Relaxed structures: P63/mmc TaS2(0001) on Pnma NiGe(001)

10 cells of TaS2(0001) on 5 of NiGe(001), with [14-50] along [120]; the film is strained by −1.2% and −3.5% in the plane and +2.1% along its normal. The learned potential PET-MAD placed the film on the substrate, for up to three pairs of terminations. DFT then relaxed up to 6 Å on each side of the interface, with the rest of the substrate held and the rest of the film rigid, and the same atoms of each slab alone.

The interface (40 Ge, 40 Ni, 40 S and 20 Ta atoms), relaxed in r2SCAN+rVV10:
140
Lattice="-6.8514 5.3152 0 -3.4257 -10.6304 0 0 0 35.84" pbc="T T F"
Ge -9.416 -3.696 7.134
Ge -5.99 -3.696 7.134
Ge -2.564 -3.696 7.134
Ge -5.99 1.619 7.134
Ge -2.564 1.619 7.134
Ni -7.705 -5.191 7.684
Ni -4.279 -5.191 7.684
Ni -7.705 0.124 7.684
Ni -4.279 0.124 7.684
Ni -0.854 0.124 7.684
Ni -4.279 -7.92 8.264
Ni -7.705 -2.604 8.264
Ni -4.279 -2.604 8.264
Ni -0.854 -2.604 8.264
Ni -4.279 2.711 8.264
Ge -5.992 -6.343 8.786
Ge -2.566 -6.343 8.786
Ge -5.992 -1.028 8.786
Ge -2.566 -1.028 8.786
Ge -5.992 4.287 8.786
Ge -4.279 -9.579 9.892
Ge -7.705 -4.264 9.892
Ge -4.279 -4.264 9.892
Ge -7.705 1.052 9.892
Ge -4.279 1.052 9.892
Ni -5.994 -7.984 10.463
Ni -9.419 -2.668 10.463
Ni -5.994 -2.668 10.463
Ni -2.568 -2.668 10.463
Ni -5.994 2.647 10.463
Ni -9.418 -5.35 11.111
Ni -5.992 -5.35 11.111
Ni -2.567 -5.35 11.111
Ni -5.992 -0.034 11.111
Ni -2.567 -0.034 11.111
Ge -7.707 -6.953 11.745
Ge -4.281 -6.953 11.745
Ge -7.707 -1.638 11.745
Ge -4.281 -1.638 11.745
Ge -0.856 -1.638 11.745
Ge -9.394 -3.722 12.749
Ge -5.988 -3.681 12.697
Ge -2.604 -3.633 12.739
Ge -5.99 1.629 12.734
Ge -2.547 1.642 12.725
Ni -7.632 -5.312 13.386
Ni -4.263 -5.271 13.354
Ni -4.235 0.026 13.407
Ni -0.914 -0.008 13.427
Ni -7.752 0.074 13.365
Ni -4.228 -8.025 14.001
Ni -7.669 -2.656 13.96
Ni -4.37 -2.595 13.995
Ni -0.862 -2.636 14.012
Ni -4.268 2.643 14.003
Ge -2.559 -6.401 14.526
Ge -5.973 4.251 14.52
Ge -5.905 -6.392 14.613
Ge -6.031 -0.894 14.609
Ge -2.61 -1.082 14.723
Ge -4.254 -9.683 15.745
Ge -7.465 -4.448 15.662
Ge -7.807 1.041 15.728
Ge -4.333 1.04 15.712
Ge -4.43 -4.077 15.767
Ni -5.975 -8.144 16.085
Ni -9.133 -2.817 16.073
Ni -6.281 -2.566 16.135
Ni -6.045 2.649 16.191
Ni -2.57 -2.687 16.414
Ni -2.845 -5.489 16.664
Ni -9.261 -5.431 16.704
Ni -5.595 -5.686 17.012
Ni -6.021 0.101 17.024
Ni -2.81 -0.164 17.075
Ge -4.123 -7.499 17.298
Ge -7.577 -7.005 17.265
Ge -7.838 -1.372 17.329
Ge -0.818 -1.429 17.31
Ge -4.531 -1.762 17.379
S -6.195 0.852 19.335
S -4.924 -5.447 19.375
S -7.962 -4.396 19.437
S -2.454 -3.344 19.424
S -3.081 -0.098 19.401
S -4.153 -8.595 19.463
S -7.289 -7.582 19.511
S -5.493 -2.29 19.508
S -8.569 -1.245 19.528
S -6.941 4.117 19.527
Ta -5.433 -7.212 21.047
Ta -3.035 -5.092 21.009
Ta -6.124 -4.077 21.038
Ta -3.656 -1.919 21.047
Ta -4.389 1.228 21.006
Ta -7.474 2.274 21.013
Ta -8.508 -6.138 21.081
Ta -9.175 -3.026 21.07
Ta -6.733 -0.85 21.069
Ta -1.309 0.235 21.07
S -4.175 -8.616 22.622
S -7.267 -7.598 22.596
S -4.843 -5.448 22.596
S -2.437 -3.35 22.601
S -5.499 -2.29 22.604
S -8.614 -1.189 22.584
S -3.132 -0.133 22.61
S -6.203 0.923 22.599
S -6.93 4.082 22.603
S -7.923 -4.389 22.654
S -3.622 -6.834 25.54
S -6.705 -5.771 25.54
S -9.788 -4.708 25.54
S -4.307 -3.645 25.54
S -7.39 -2.582 25.54
S -1.909 -1.519 25.54
S -4.992 -0.456 25.54
S -8.075 0.607 25.54
S -2.594 1.67 25.54
S -5.677 2.733 25.54
Ta -5.458 -7.182 27.112
Ta -8.541 -6.119 27.112
Ta -3.059 -5.056 27.112
Ta -6.143 -3.993 27.112
Ta -9.226 -2.93 27.112
Ta -3.745 -1.867 27.112
Ta -6.828 -0.803 27.112
Ta -1.347 0.259 27.112
Ta -4.43 1.323 27.112
Ta -7.513 2.386 27.112
S -3.621 -6.833 28.695
S -6.704 -5.77 28.695
S -9.787 -4.707 28.695
S -4.306 -3.644 28.695
S -7.389 -2.581 28.695
S -1.908 -1.518 28.695
S -4.991 -0.455 28.695
S -8.074 0.608 28.695
S -2.593 1.671 28.695
S -5.676 2.735 28.695

The strained slab of P63/mmc TaS2(0001) alone (40 S and 20 Ta atoms), relaxed in r2SCAN+rVV10:
60
Lattice="-6.8514 5.3152 0 -3.4257 -10.6304 0 0 0 22.4" pbc="T T F"
S -4.184 -8.609 6.567
S -7.267 -7.546 6.567
S -4.869 -5.42 6.567
S -7.952 -4.356 6.567
S -2.471 -3.293 6.567
S -5.554 -2.23 6.567
S -8.637 -1.167 6.567
S -3.156 -0.104 6.567
S -6.239 0.959 6.567
S -6.925 4.148 6.567
Ta -5.425 -7.201 8.151
Ta -8.509 -6.138 8.151
Ta -3.027 -5.075 8.151
Ta -6.111 -4.012 8.151
Ta -9.194 -2.949 8.151
Ta -3.713 -1.886 8.151
Ta -6.796 -0.823 8.151
Ta -1.315 0.241 8.151
Ta -4.398 1.304 8.151
Ta -7.481 2.367 8.151
S -4.181 -8.612 9.725
S -7.264 -7.549 9.725
S -4.866 -5.423 9.725
S -7.949 -4.36 9.725
S -2.468 -3.297 9.725
S -5.551 -2.234 9.725
S -8.635 -1.171 9.725
S -3.153 -0.108 9.725
S -6.237 0.955 9.725
S -6.922 4.144 9.725
S -3.605 -6.85 12.695
S -6.688 -5.787 12.695
S -9.771 -4.724 12.695
S -4.29 -3.661 12.695
S -7.373 -2.598 12.695
S -1.892 -1.534 12.695
S -4.975 -0.471 12.695
S -8.058 0.592 12.695
S -2.577 1.655 12.695
S -5.66 2.718 12.695
Ta -5.441 -7.197 14.267
Ta -8.524 -6.134 14.267
Ta -3.043 -5.071 14.267
Ta -6.126 -4.008 14.267
Ta -9.209 -2.945 14.267
Ta -3.728 -1.882 14.267
Ta -6.811 -0.819 14.267
Ta -1.33 0.244 14.267
Ta -4.413 1.307 14.267
Ta -7.496 2.37 14.267
S -3.604 -6.848 15.851
S -6.687 -5.785 15.851
S -9.77 -4.722 15.851
S -4.289 -3.659 15.851
S -7.372 -2.596 15.851
S -1.891 -1.533 15.851
S -4.974 -0.47 15.851
S -8.057 0.593 15.851
S -2.576 1.656 15.851
S -5.66 2.719 15.851
